Relaxed structures: Fm-3m Al(111) on P2/c Lu2WO6(001)

11 cells of Al(111) on 2 of Lu2WO6(001), with [2-31] along [100]; the film is strained by +4.5% and −1.4% in the plane and −0.9% along its normal. The learned potential PET-MAD placed the film on the substrate, for up to three pairs of terminations. DFT then relaxed up to 6 Å on each side of the interface, with the rest of the substrate held and the rest of the film rigid, and the same atoms of each slab alone.

The interface (Al66Lu32O96W16), relaxed in r2SCAN+rVV10:
210
Lattice="0 7.4543 0 -10.4172 0 0 0 0 48" pbc="T T F"
O -9.249 1.781 7.097
O -4.041 1.781 7.097
O -5.375 6.751 7.24
O -0.166 6.751 7.24
O -6.723 3.152 7.344
O -1.515 3.152 7.344
Lu -8.559 3.941 7.476
Lu -3.35 3.941 7.476
O -8.077 6.14 7.504
O -2.868 6.14 7.504
W -9.17 0.182 7.876
W -3.961 0.182 7.876
O -10.136 4.489 9.005
O -4.927 4.489 9.005
O -7.677 0.702 9.112
O -2.468 0.702 9.112
Lu -6.496 6.093 9.135
Lu -1.287 6.093 9.135
Lu -6.215 2.48 9.225
Lu -1.007 2.48 9.225
O -10.202 0.376 9.463
O -4.994 0.376 9.463
O -7.709 4.088 9.537
O -2.5 4.088 9.537
O -9.668 2.714 10.748
O -4.46 2.714 10.748
W -9.166 4.483 10.781
W -3.958 4.483 10.781
O -8.018 6.123 10.839
O -2.81 6.123 10.839
Lu -8.736 0.713 11.135
Lu -3.528 0.713 11.135
O -5.393 5.592 11.173
O -0.184 5.592 11.173
O -7.036 2.053 11.451
O -1.828 2.053 11.451
O -8.594 4.286 12.542
O -3.386 4.286 12.542
O -10.252 0.738 12.728
O -5.043 0.738 12.728
Lu -6.849 5.606 12.831
Lu -1.641 5.606 12.831
O -7.62 0.177 13.101
O -2.411 0.177 13.101
W -6.485 1.838 13.198
W -1.277 1.838 13.198
O -5.936 3.596 13.198
O -0.727 3.596 13.198
O -5.394 5.966 14.409
O -0.185 5.966 14.409
O -7.913 2.248 14.454
O -2.705 2.248 14.454
Lu -9.175 0.15 14.669
Lu -3.966 0.15 14.669
Lu -9.46 3.877 14.669
Lu -4.252 3.877 14.669
O -5.394 1.788 14.929
O -0.185 1.788 14.929
O -7.913 5.506 14.884
O -2.705 5.506 14.884
O -5.936 4.158 16.14
O -0.727 4.158 16.14
W -6.485 5.916 16.14
W -1.277 5.916 16.14
O -7.62 0.123 16.237
O -2.411 0.123 16.237
Lu -6.849 2.148 16.507
Lu -1.641 2.148 16.507
O -10.252 7.016 16.611
O -5.043 7.016 16.611
O -8.594 3.468 16.796
O -3.386 3.468 16.796
O -7.032 5.717 17.908
O -1.823 5.717 17.908
O -5.374 2.169 18.093
O -0.165 2.169 18.093
Lu -8.777 7.037 18.197
Lu -3.568 7.037 18.197
O -8.006 1.608 18.466
O -2.797 1.608 18.466
W -9.141 3.269 18.563
W -3.932 3.269 18.563
O -9.69 5.027 18.563
O -4.481 5.027 18.563
O -7.712 3.679 19.819
O -2.504 3.679 19.819
O -10.232 7.397 19.774
O -5.023 7.397 19.774
Lu -6.451 1.581 20.034
Lu -1.242 1.581 20.034
Lu -6.166 5.308 20.034
Lu -0.957 5.308 20.034
O -7.712 6.937 20.25
O -2.504 6.937 20.25
O -10.232 3.219 20.295
O -5.023 3.219 20.295
O -9.69 5.589 21.505
O -4.481 5.589 21.505
W -9.141 7.347 21.505
W -3.932 7.347 21.505
O -8.006 1.554 21.603
O -2.797 1.554 21.603
Lu -8.777 3.579 21.872
Lu -3.568 3.579 21.872
O -5.374 0.992 21.976
O -0.165 0.992 21.976
O -7.032 4.899 22.161
O -1.823 4.899 22.161
O -3.384 7.15 23.264
O -8.609 7.162 23.287
O -5.061 3.572 23.426
O -10.233 3.537 23.495
Lu -6.864 1.03 23.625
Lu -1.64 0.995 23.572
O -2.386 3.022 23.82
O -7.631 3.066 23.871
W -6.481 4.7 23.901
W -1.229 4.683 23.887
O -5.984 6.477 23.915
O -0.698 6.455 23.935
O -2.7 5.114 25.069
O -0.195 1.303 25.225
O -5.392 1.411 25.21
O -7.9 5.118 25.23
Lu -3.966 3.024 25.378
Lu -9.462 6.784 25.442
Lu -4.289 6.773 25.402
Lu -9.139 2.97 25.519
O -2.735 0.886 25.605
O -5.351 4.694 25.553
O -7.986 0.97 25.69
O -0.139 4.71 25.651
O -5.978 7.044 26.823
W -1.389 1.499 26.863
O -2.326 3.084 26.865
W -6.425 1.413 26.995
Lu -1.726 5.158 27.001
Lu -6.755 5.083 27.068
O -0.684 7.083 27.231
O -7.586 3.053 27.256
O -10.219 2.467 27.417
O -4.989 2.774 27.377
O -3.559 6.1 27.379
O -8.615 6.035 27.868
Al -8.274 0.088 28.942
Al -4.61 3.262 29.099
Al -3.696 6.195 29.136
Al -10.249 2.307 29.238
Al -7.561 2.874 29.207
Al -0.73 7.093 29.178
Al -9.317 5.009 29.301
Al -2.631 1.43 29.436
Al -5.666 0.688 29.502
Al -1.774 4.234 29.762
Al -6.244 5.312 29.87
Al -8.649 1.747 31.614
Al -5.841 2.496 31.581
Al -9.587 6.523 31.575
Al -3.974 0.359 31.701
Al -1.035 1.099 31.65
Al -6.836 7.181 31.739
Al -3.02 2.993 31.777
Al -0.112 3.794 31.766
Al -7.811 4.435 31.788
Al -4.674 5.107 31.822
Al -1.979 5.908 31.758
Al -9.913 0.654 34.001
Al -7.072 1.331 34.001
Al -4.231 2.009 34.001
Al -1.39 2.687 34.001
Al -8.966 3.365 34.001
Al -6.125 4.042 34.001
Al -3.284 4.72 34.001
Al -0.443 5.397 34.001
Al -8.019 6.075 34.001
Al -5.178 6.753 34.001
Al -2.337 7.431 34.001
Al -8.335 0.202 36.277
Al -5.494 0.88 36.277
Al -2.653 1.557 36.277
Al -10.229 2.235 36.277
Al -7.388 2.913 36.277
Al -4.547 3.59 36.277
Al -1.706 4.268 36.277
Al -9.282 4.946 36.277
Al -6.441 5.623 36.277
Al -3.6 6.301 36.277
Al -0.759 6.979 36.277
Al -3.894 0.457 38.545
Al -1.053 1.134 38.545
Al -8.629 1.812 38.545
Al -5.788 2.49 38.545
Al -2.947 3.167 38.545
Al -0.106 3.845 38.545
Al -7.682 4.522 38.545
Al -4.841 5.2 38.545
Al -2 5.878 38.545
Al -9.576 6.556 38.545
Al -6.735 7.233 38.545
Al -2.306 0.015 40.844
Al -9.883 0.693 40.844
Al -7.042 1.37 40.844
Al -4.2 2.048 40.844
Al -1.359 2.726 40.844
Al -8.936 3.403 40.844
Al -6.095 4.081 40.844
Al -3.253 4.759 40.844
Al -0.412 5.436 40.844
Al -7.989 6.114 40.844
Al -5.147 6.792 40.844

The strained slab of Fm-3m Al(111) alone (Al66), relaxed in r2SCAN+rVV10:
66
Lattice="0 7.4543 0 -10.4172 0 0 0 0 25.6" pbc="T T F"
Al -8.343 0.092 7.095
Al -5.5 0.772 7.095
Al -2.658 1.448 7.097
Al -10.236 2.124 7.096
Al -7.395 2.802 7.095
Al -4.553 3.48 7.096
Al -1.713 4.158 7.096
Al -9.289 4.836 7.096
Al -6.449 5.515 7.096
Al -3.607 6.19 7.096
Al -0.767 6.868 7.096
Al -3.903 0.337 9.394
Al -1.062 1.014 9.395
Al -8.638 1.692 9.394
Al -5.797 2.37 9.394
Al -2.956 3.048 9.394
Al -0.115 3.725 9.394
Al -7.691 4.402 9.394
Al -4.85 5.081 9.394
Al -2.009 5.758 9.395
Al -9.586 6.436 9.395
Al -6.744 7.114 9.394
Al -9.884 0.597 11.662
Al -7.043 1.275 11.662
Al -4.202 1.953 11.662
Al -1.361 2.63 11.662
Al -8.937 3.308 11.662
Al -6.096 3.986 11.662
Al -3.255 4.663 11.662
Al -0.414 5.341 11.662
Al -7.99 6.019 11.662
Al -5.149 6.696 11.662
Al -2.308 7.374 11.662
Al -8.306 0.146 13.938
Al -5.465 0.823 13.938
Al -2.624 1.501 13.938
Al -10.2 2.179 13.938
Al -7.359 2.856 13.938
Al -4.518 3.534 13.938
Al -1.677 4.212 13.938
Al -9.253 4.889 13.938
Al -6.412 5.567 13.938
Al -3.571 6.245 13.938
Al -0.73 6.922 13.938
Al -3.865 0.4 16.206
Al -1.024 1.078 16.206
Al -8.6 1.755 16.206
Al -5.759 2.433 16.206
Al -2.918 3.111 16.206
Al -0.077 3.788 16.206
Al -7.653 4.466 16.206
Al -4.812 5.144 16.206
Al -1.971 5.821 16.206
Al -9.547 6.499 16.206
Al -6.706 7.177 16.206
Al -9.854 0.636 18.505
Al -7.013 1.314 18.505
Al -4.172 1.991 18.505
Al -1.331 2.669 18.505
Al -8.907 3.347 18.505
Al -6.066 4.024 18.505
Al -3.225 4.702 18.505
Al -0.384 5.38 18.505
Al -7.96 6.057 18.505
Al -5.119 6.735 18.505
Al -2.278 7.413 18.505

The interface (Al66Lu32O96W16), relaxed in r2SCAN+rVV10:
210
Lattice="0 7.4543 0 -10.4172 0 0 0 0 50.4" pbc="T T F"
O -8.381 0.87 7.582
O -3.172 0.87 7.582
O -10.351 6.546 8.744
O -5.143 6.546 8.744
W -9.089 0.436 9.072
W -3.881 0.436 9.072
O -9.921 2.238 9.144
O -4.712 2.238 9.144
Lu -9.206 4.472 9.069
Lu -3.997 4.472 9.069
O -7.967 6.17 9.162
O -2.759 6.17 9.162
O -7.777 0.897 10.465
O -2.568 0.897 10.465
O -5.289 4.483 10.627
O -0.08 4.483 10.627
Lu -6.498 6.3 10.665
Lu -1.29 6.3 10.665
O -7.966 4.023 10.835
O -2.758 4.023 10.835
Lu -6.154 2.369 10.871
Lu -0.946 2.369 10.871
O -10.323 0.431 11.037
O -5.114 0.431 11.037
O -9.731 2.741 12.343
O -4.522 2.741 12.343
W -9.165 4.483 12.301
W -3.957 4.483 12.301
O -7.959 6.103 12.329
O -2.751 6.103 12.329
Lu -8.83 0.678 12.568
Lu -3.621 0.678 12.568
O -5.309 5.643 12.756
O -0.101 5.643 12.756
O -7.079 2.046 12.945
O -1.87 2.046 12.945
O -8.594 4.286 14.039
O -3.386 4.286 14.039
O -10.252 0.738 14.224
O -5.043 0.738 14.224
Lu -6.849 5.606 14.328
Lu -1.641 5.606 14.328
O -7.62 0.177 14.598
O -2.411 0.177 14.598
W -6.485 1.838 14.695
W -1.277 1.838 14.695
O -5.936 3.596 14.695
O -0.727 3.596 14.695
O -5.394 5.966 15.906
O -0.185 5.966 15.906
O -7.913 2.248 15.95
O -2.705 2.248 15.95
Lu -9.175 0.15 16.166
Lu -3.966 0.15 16.166
Lu -9.46 3.877 16.166
Lu -4.252 3.877 16.166
O -5.394 1.788 16.426
O -0.185 1.788 16.426
O -7.913 5.506 16.381
O -2.705 5.506 16.381
O -5.936 4.158 17.637
O -0.727 4.158 17.637
W -6.485 5.916 17.637
W -1.277 5.916 17.637
O -7.62 0.123 17.734
O -2.411 0.123 17.734
Lu -6.849 2.148 18.004
Lu -1.641 2.148 18.004
O -10.252 7.016 18.107
O -5.043 7.016 18.107
O -8.594 3.468 18.293
O -3.386 3.468 18.293
O -7.032 5.717 19.404
O -1.823 5.717 19.404
O -5.374 2.169 19.589
O -0.165 2.169 19.589
Lu -8.777 7.037 19.693
Lu -3.568 7.037 19.693
O -8.006 1.608 19.963
O -2.797 1.608 19.963
W -9.141 3.269 20.06
W -3.932 3.269 20.06
O -9.69 5.027 20.06
O -4.481 5.027 20.06
O -7.712 3.679 21.316
O -2.504 3.679 21.316
O -10.232 7.397 21.271
O -5.023 7.397 21.271
Lu -6.451 1.581 21.531
Lu -1.242 1.581 21.531
Lu -6.166 5.308 21.531
Lu -0.957 5.308 21.531
O -7.712 6.937 21.746
O -2.504 6.937 21.746
O -10.232 3.219 21.791
O -5.023 3.219 21.791
O -9.69 5.589 23.002
O -4.481 5.589 23.002
W -9.141 7.347 23.002
W -3.932 7.347 23.002
O -8.006 1.554 23.099
O -2.797 1.554 23.099
Lu -8.777 3.579 23.369
Lu -3.568 3.579 23.369
O -5.374 0.992 23.472
O -0.165 0.992 23.472
O -7.032 4.899 23.658
O -1.823 4.899 23.658
O -8.563 7.127 24.751
O -3.355 7.154 24.771
Lu -6.842 1.035 25.049
O -10.245 3.645 24.98
O -5.029 3.616 24.975
Lu -1.646 1.048 25.066
O -7.628 3.074 25.326
O -2.436 3.078 25.39
W -6.451 4.697 25.413
W -1.262 4.722 25.417
O -5.92 6.468 25.412
O -0.731 6.505 25.414
O -5.331 1.396 26.611
O -0.119 1.46 26.634
O -7.821 5.188 26.804
O -2.594 5.202 26.837
Lu -9.459 6.763 26.757
Lu -4.245 6.77 26.78
O -7.916 0.852 27.032
Lu -3.881 2.966 27.042
Lu -9.042 3.077 26.988
O -2.658 0.875 27.175
O -5.229 4.67 27.175
O -0.037 4.737 27.156
O -7.263 3.032 28.227
W -6.495 1.264 28.301
W -1.133 1.429 28.316
O -2.19 3.03 28.436
O -5.773 6.949 28.355
O -0.524 7.071 28.421
Lu -6.626 5.001 28.701
Lu -1.406 5.053 28.67
O -10.063 2.542 28.964
O -4.972 2.043 29.137
O -7.422 0.903 29.802
O -1.461 1.175 30.235
Al -9.686 3.106 30.729
Al -4.806 1.879 30.994
Al -8.795 5.703 31.222
Al -4.023 4.49 31.339
Al -0.261 0.301 31.406
Al -2.14 2.509 31.392
Al -3.257 7.061 31.418
Al -7.995 1.04 31.48
Al -5.982 6.436 31.505
Al -6.885 3.699 31.552
Al -1.144 5.103 31.596
Al -6.185 0.703 33.595
Al -0.505 2.048 33.586
Al -3.355 1.333 33.66
Al -8.123 2.66 33.715
Al -5.21 3.337 33.664
Al -2.427 4.062 33.728
Al -9.942 4.714 33.693
Al -7.184 5.365 33.714
Al -4.357 6.042 33.708
Al -1.481 6.812 33.696
Al -9.04 7.389 33.726
Al -4.63 0.245 35.949
Al -1.789 0.922 35.949
Al -9.365 1.6 35.949
Al -6.524 2.277 35.949
Al -3.683 2.955 35.949
Al -0.842 3.633 35.949
Al -8.418 4.311 35.949
Al -5.577 4.988 35.949
Al -2.736 5.666 35.949
Al -10.312 6.344 35.949
Al -7.471 7.021 35.949
Al -0.211 0.47 38.224
Al -7.787 1.148 38.224
Al -4.946 1.826 38.224
Al -2.105 2.503 38.224
Al -9.681 3.181 38.224
Al -6.84 3.859 38.224
Al -3.999 4.536 38.224
Al -1.158 5.214 38.224
Al -8.734 5.892 38.224
Al -5.893 6.569 38.224
Al -3.052 7.247 38.224
Al -9.028 0.047 40.493
Al -6.187 0.725 40.493
Al -3.346 1.403 40.493
Al -0.505 2.08 40.493
Al -8.081 2.758 40.493
Al -5.24 3.436 40.493
Al -2.399 4.113 40.493
Al -9.975 4.791 40.493
Al -7.134 5.469 40.493
Al -4.293 6.146 40.493
Al -1.452 6.824 40.493
Al -4.6 0.283 42.792
Al -1.758 0.961 42.792
Al -9.335 1.639 42.792
Al -6.494 2.316 42.792
Al -3.653 2.994 42.792
Al -0.811 3.672 42.792
Al -8.388 4.349 42.792
Al -5.547 5.027 42.792
Al -2.706 5.705 42.792
Al -10.282 6.382 42.792
Al -7.441 7.06 42.792
